Relaxed structures from a DFT study of these cases, among others:
- an antiparallel bilayer of GaS in AbbA BaaB stacking; sites lettered from the bottom, anions in capitals
- an antiparallel bilayer of GaS in AbbA CbbC stacking; sites lettered from the bottom, anions in capitals
- an antiparallel bilayer of GaS midway between AbbA BaaB and AbbA CbbC stacking; sites lettered from the bottom, anions in capitals
- an antiparallel bilayer of GaS in AbbA AccA stacking; sites lettered from the bottom, anions in capitals
- an antiparallel bilayer of GaS sliding from AbbA BaaB to AbbA CbbC stacking; sites lettered from the bottom, anions in capitals
- an antiparallel bilayer of GaS with its upper layer shifted 1/6 of the cell's long diagonal from AbbA AccA stacking; sites lettered from the bottom, anions in capitals
- an antiparallel bilayer of GaS with its upper layer shifted 5/12 of the cell's long diagonal from AbbA AccA stacking; sites lettered from the bottom, anions in capitals
- an antiparallel bilayer of GaS with its upper layer shifted 7/12 of the cell's long diagonal from AbbA AccA stacking; sites lettered from the bottom, anions in capitals

They can include metastable forms, forms that only their symmetry keeps from distorting, and reference structures, such as a clean host or a free molecule. Many lattices were held, and may come from another functional.

A free-standing sheet (4 Ga and 4 S atoms), relaxed in r2SCAN+rVV10:
8
Lattice="3.0972 -1.7882 0 3.0972 1.7882 0 0 0 27" pbc="T T F"
S 0 0 7.002
Ga 2.065 0 8.078
Ga 2.065 0 10.516
S 0 0 11.593
S 0 0 15.407
Ga 4.13 0 16.484
Ga 4.13 0 18.922
S 0 0 19.998

A free-standing sheet (4 Ga and 4 S atoms), relaxed in r2SCAN+rVV10 with the layers' lateral shift held:
8
Lattice="3.0972 -1.7882 0 3.0972 1.7882 0 0 0 27" pbc="T T F"
S 0.01 0 7.138
Ga 2.075 0 8.215
Ga 2.057 0 10.652
S 6.183 0 11.729
S 1.044 0 15.271
Ga 5.17 0 16.348
Ga 5.152 0 18.785
S 1.022 0 19.862

A free-standing sheet (4 Ga and 4 S atoms), relaxed in r2SCAN+rVV10:
8
Lattice="3.0972 -1.7882 0 3.0972 1.7882 0 0 0 27" pbc="T T F"
S 0 0 7.309
Ga 2.065 0 8.386
Ga 2.065 0 10.824
S 0 0 11.899
S 2.065 0 15.101
Ga 0 0 16.176
Ga 0 0 18.614
S 2.065 0 19.691

A free-standing sheet (4 Ga and 4 S atoms), relaxed in r2SCAN+rVV10 with the layers' lateral shift held:
8
Lattice="3.0972 -1.7882 0 3.0972 1.7882 0 0 0 27" pbc="T T F"
S 6.19 0 7.28
Ga 2.06 0 8.357
Ga 2.069 0 10.794
S 0.005 0 11.87
S 2.576 0 15.13
Ga 0.512 0 16.206
Ga 0.521 0 18.643
S 2.586 0 19.72

A free-standing sheet (4 Ga and 4 S atoms), relaxed in r2SCAN+rVV10 with the layers' lateral shift held:
8
Lattice="3.0972 -1.7882 0 3.0972 1.7882 0 0 0 27" pbc="T T F"
S 6.193 0 7.256
Ga 2.063 0 8.333
Ga 2.067 0 10.77
S 0.001 0 11.846
S 3.096 0 15.154
Ga 1.03 0 16.23
Ga 1.034 0 18.667
S 3.099 0 19.744

A free-standing sheet (4 Ga and 4 S atoms), relaxed in r2SCAN+rVV10 with the layers' lateral shift held:
8
Lattice="3.0972 -1.7882 0 3.0972 1.7882 0 0 0 27" pbc="T T F"
S 0.003 0 7.283
Ga 2.068 0 8.36
Ga 2.063 0 10.798
S 6.19 0 11.873
S 3.618 0 15.127
Ga 1.55 0 16.202
Ga 1.546 0 18.64
S 3.611 0 19.717

A free-standing sheet (4 Ga and 4 S atoms), relaxed in r2SCAN+rVV10:
8
Lattice="3.0972 -1.7882 0 3.0972 1.7882 0 0 0 27" pbc="T T F"
S 0 0 7.316
Ga 2.065 0 8.393
Ga 2.065 0 10.831
S 0 0 11.906
S 4.13 0 15.094
Ga 2.065 0 16.169
Ga 2.065 0 18.607
S 4.13 0 19.684

A free-standing sheet (4 Ga and 4 S atoms), relaxed in r2SCAN+rVV10 with the layers' lateral shift held:
8
Lattice="3.0972 -1.7882 0 3.0972 1.7882 0 0 0 27" pbc="T T F"
S 6.186 0 7.139
Ga 2.057 0 8.216
Ga 2.071 0 10.653
S 0.01 0 11.73
S 5.152 0 15.27
Ga 3.091 0 16.347
Ga 3.105 0 18.784
S 5.171 0 19.861

A free-standing sheet (4 Ga and 4 S atoms), relaxed in rev-vdW-DF2:
8
Lattice="3.1181 -1.8002 0 3.1181 1.8002 0 0 0 27" pbc="T T F"
S 0 0 6.99
Ga 2.079 0 8.083
Ga 2.079 0 10.536
S 0 0 11.631
S 0 0 15.369
Ga 4.157 0 16.464
Ga 4.157 0 18.917
S 0 0 20.01

A free-standing sheet (4 Ga and 4 S atoms), relaxed in rev-vdW-DF2 with the layers' lateral shift held:
8
Lattice="3.1181 -1.8002 0 3.1181 1.8002 0 0 0 27" pbc="T T F"
S 0.011 0 7.114
Ga 2.09 0 8.207
Ga 2.069 0 10.661
S 6.223 0 11.755
S 1.052 0 15.245
Ga 5.206 0 16.339
Ga 5.186 0 18.793
S 1.028 0 19.886

A free-standing sheet (4 Ga and 4 S atoms), relaxed in rev-vdW-DF2:
8
Lattice="3.1181 -1.8002 0 3.1181 1.8002 0 0 0 27" pbc="T T F"
S 0 0 7.283
Ga 2.079 0 8.376
Ga 2.079 0 10.83
S 0 0 11.923
S 2.079 0 15.077
Ga 0 0 16.17
Ga 0 0 18.624
S 2.079 0 19.717

A free-standing sheet (4 Ga and 4 S atoms), relaxed in rev-vdW-DF2 with the layers' lateral shift held:
8
Lattice="3.1181 -1.8002 0 3.1181 1.8002 0 0 0 27" pbc="T T F"
S 6.231 0 7.251
Ga 2.073 0 8.344
Ga 2.084 0 10.798
S 0.005 0 11.892
S 2.593 0 15.108
Ga 0.514 0 16.202
Ga 0.525 0 18.656
S 2.604 0 19.749

A free-standing sheet (4 Ga and 4 S atoms), relaxed in rev-vdW-DF2 with the layers' lateral shift held:
8
Lattice="3.1181 -1.8002 0 3.1181 1.8002 0 0 0 27" pbc="T T F"
S 6.235 0 7.241
Ga 2.077 0 8.334
Ga 2.081 0 10.787
S 0 0 11.881
S 3.118 0 15.119
Ga 1.037 0 16.213
Ga 1.041 0 18.666
S 3.119 0 19.759

A free-standing sheet (4 Ga and 4 S atoms), relaxed in rev-vdW-DF2 with the layers' lateral shift held:
8
Lattice="3.1181 -1.8002 0 3.1181 1.8002 0 0 0 27" pbc="T T F"
S 0.004 0 7.268
Ga 2.082 0 8.361
Ga 2.077 0 10.815
S 6.231 0 11.909
S 3.643 0 15.091
Ga 1.561 0 16.185
Ga 1.555 0 18.639
S 3.634 0 19.732

A free-standing sheet (4 Ga and 4 S atoms), relaxed in rev-vdW-DF2:
8
Lattice="3.1181 -1.8002 0 3.1181 1.8002 0 0 0 27" pbc="T T F"
S 0 0 7.31
Ga 2.079 0 8.403
Ga 2.079 0 10.856
S 0 0 11.95
S 4.157 0 15.05
Ga 2.079 0 16.144
Ga 2.079 0 18.597
S 4.157 0 19.69

A free-standing sheet (4 Ga and 4 S atoms), relaxed in rev-vdW-DF2 with the layers' lateral shift held:
8
Lattice="3.1181 -1.8002 0 3.1181 1.8002 0 0 0 27" pbc="T T F"
S 6.226 0 7.113
Ga 2.069 0 8.206
Ga 2.086 0 10.66
S 0.012 0 11.754
S 5.185 0 15.246
Ga 3.11 0 16.34
Ga 3.128 0 18.794
S 5.207 0 19.887

A free-standing sheet (4 Ga and 4 S atoms), relaxed in optB86b-vdW:
8
Lattice="3.1107 -1.796 0 3.1107 1.796 0 0 0 27" pbc="T T F"
S 0 0 7
Ga 2.074 0 8.096
Ga 2.074 0 10.545
S 0 0 11.642
S 0 0 15.358
Ga 4.148 0 16.455
Ga 4.148 0 18.904
S 0 0 20

A free-standing sheet (4 Ga and 4 S atoms), relaxed in optB86b-vdW with the layers' lateral shift held:
8
Lattice="3.1107 -1.796 0 3.1107 1.796 0 0 0 27" pbc="T T F"
S 0.012 0 7.115
Ga 2.086 0 8.211
Ga 2.064 0 10.661
S 6.208 0 11.758
S 1.051 0 15.242
Ga 5.195 0 16.339
Ga 5.173 0 18.789
S 1.025 0 19.885

A free-standing sheet (4 Ga and 4 S atoms), relaxed in optB86b-vdW:
8
Lattice="3.1107 -1.796 0 3.1107 1.796 0 0 0 27" pbc="T T F"
S 0 0 7.284
Ga 2.074 0 8.38
Ga 2.074 0 10.829
S 0 0 11.925
S 2.074 0 15.075
Ga 0 0 16.171
Ga 0 0 18.62
S 2.074 0 19.716

A free-standing sheet (4 Ga and 4 S atoms), relaxed in optB86b-vdW with the layers' lateral shift held:
8
Lattice="3.1107 -1.796 0 3.1107 1.796 0 0 0 27" pbc="T T F"
S 6.216 0 7.25
Ga 2.068 0 8.346
Ga 2.079 0 10.795
S 0.006 0 11.892
S 2.587 0 15.108
Ga 0.513 0 16.205
Ga 0.524 0 18.654
S 2.598 0 19.75

A free-standing sheet (4 Ga and 4 S atoms), relaxed in optB86b-vdW with the layers' lateral shift held:
8
Lattice="3.1107 -1.796 0 3.1107 1.796 0 0 0 27" pbc="T T F"
S 6.22 0 7.24
Ga 2.072 0 8.336
Ga 2.076 0 10.785
S 0 0 11.882
S 3.11 0 15.118
Ga 1.034 0 16.215
Ga 1.038 0 18.664
S 3.112 0 19.76

A free-standing sheet (4 Ga and 4 S atoms), relaxed in optB86b-vdW with the layers' lateral shift held:
8
Lattice="3.1107 -1.796 0 3.1107 1.796 0 0 0 27" pbc="T T F"
S 0.004 0 7.265
Ga 2.077 0 8.361
Ga 2.072 0 10.81
S 6.216 0 11.906
S 3.634 0 15.094
Ga 1.558 0 16.19
Ga 1.552 0 18.639
S 3.625 0 19.735

A free-standing sheet (4 Ga and 4 S atoms), relaxed in optB86b-vdW:
8
Lattice="3.1107 -1.796 0 3.1107 1.796 0 0 0 27" pbc="T T F"
S 0 0 7.307
Ga 2.074 0 8.403
Ga 2.074 0 10.852
S 0 0 11.948
S 4.148 0 15.052
Ga 2.074 0 16.148
Ga 2.074 0 18.597
S 4.148 0 19.693

A free-standing sheet (4 Ga and 4 S atoms), relaxed in optB86b-vdW with the layers' lateral shift held:
8
Lattice="3.1107 -1.796 0 3.1107 1.796 0 0 0 27" pbc="T T F"
S 6.211 0 7.115
Ga 2.063 0 8.211
Ga 2.082 0 10.661
S 0.013 0 11.758
S 5.171 0 15.242
Ga 3.102 0 16.339
Ga 3.122 0 18.789
S 5.195 0 19.885

A free-standing sheet (4 Ga and 4 S atoms), relaxed in LDA:
8
Lattice="3.059 -1.7661 0 3.059 1.7661 0 0 0 27" pbc="T T F"
S 0 0 7.072
Ga 2.039 0 8.154
Ga 2.039 0 10.563
S 0 0 11.647
S 0 0 15.353
Ga 4.079 0 16.437
Ga 4.079 0 18.846
S 0 0 19.928

A free-standing sheet (4 Ga and 4 S atoms), relaxed in LDA with the layers' lateral shift held:
8
Lattice="3.059 -1.7661 0 3.059 1.7661 0 0 0 27" pbc="T T F"
S 0.007 0 7.204
Ga 2.047 0 8.287
Ga 2.033 0 10.696
S 6.109 0 11.78
S 1.028 0 15.22
Ga 5.105 0 16.304
Ga 5.091 0 18.713
S 1.012 0 19.796

A free-standing sheet (4 Ga and 4 S atoms), relaxed in LDA:
8
Lattice="3.059 -1.7661 0 3.059 1.7661 0 0 0 27" pbc="T T F"
S 0 0 7.395
Ga 2.039 0 8.477
Ga 2.039 0 10.887
S 0 0 11.971
S 2.039 0 15.029
Ga 0 0 16.113
Ga 0 0 18.523
S 2.039 0 19.605

A free-standing sheet (4 Ga and 4 S atoms), relaxed in LDA with the layers' lateral shift held:
8
Lattice="3.059 -1.7661 0 3.059 1.7661 0 0 0 27" pbc="T T F"
S 6.113 0 7.37
Ga 2.034 0 8.453
Ga 2.044 0 10.862
S 0.005 0 11.946
S 2.544 0 15.054
Ga 0.505 0 16.138
Ga 0.515 0 18.547
S 2.554 0 19.63

A free-standing sheet (4 Ga and 4 S atoms), relaxed in LDA with the layers' lateral shift held:
8
Lattice="3.059 -1.7661 0 3.059 1.7661 0 0 0 27" pbc="T T F"
S 6.116 0 7.345
Ga 2.037 0 8.428
Ga 2.042 0 10.837
S 0.001 0 11.921
S 3.058 0 15.079
Ga 1.017 0 16.163
Ga 1.022 0 18.572
S 3.061 0 19.655

A free-standing sheet (4 Ga and 4 S atoms), relaxed in LDA with the layers' lateral shift held:
8
Lattice="3.059 -1.7661 0 3.059 1.7661 0 0 0 27" pbc="T T F"
S 0.002 0 7.38
Ga 2.042 0 8.463
Ga 2.038 0 10.872
S 6.114 0 11.956
S 3.573 0 15.044
Ga 1.531 0 16.128
Ga 1.527 0 18.537
S 3.566 0 19.62

A free-standing sheet (4 Ga and 4 S atoms), relaxed in LDA:
8
Lattice="3.059 -1.7661 0 3.059 1.7661 0 0 0 27" pbc="T T F"
S 0 0 7.428
Ga 2.039 0 8.51
Ga 2.039 0 10.92
S 0 0 12.003
S 4.079 0 14.997
Ga 2.039 0 16.08
Ga 2.039 0 18.49
S 4.079 0 19.572

A free-standing sheet (4 Ga and 4 S atoms), relaxed in LDA with the layers' lateral shift held:
8
Lattice="3.059 -1.7661 0 3.059 1.7661 0 0 0 27" pbc="T T F"
S 6.112 0 7.199
Ga 2.034 0 8.281
Ga 2.044 0 10.691
S 0.007 0 11.775
S 5.091 0 15.225
Ga 3.055 0 16.309
Ga 3.065 0 18.719
S 5.104 0 19.801

A free-standing sheet (4 Ga and 4 S atoms), relaxed in r2SCAN+rVV10 with the layers' lateral shift held:
8
Lattice="3.0972 -1.7882 0 3.0972 1.7882 0 0 0 27" pbc="T T F"
S 3.096 1.778 7.205
Ga 2.063 -0.01 8.282
Ga 2.066 0.008 10.719
S 3.098 -1.776 11.796
S 3.096 0.435 15.204
Ga 1.031 0.439 16.281
Ga 1.034 0.457 18.718
S 3.098 0.457 19.795
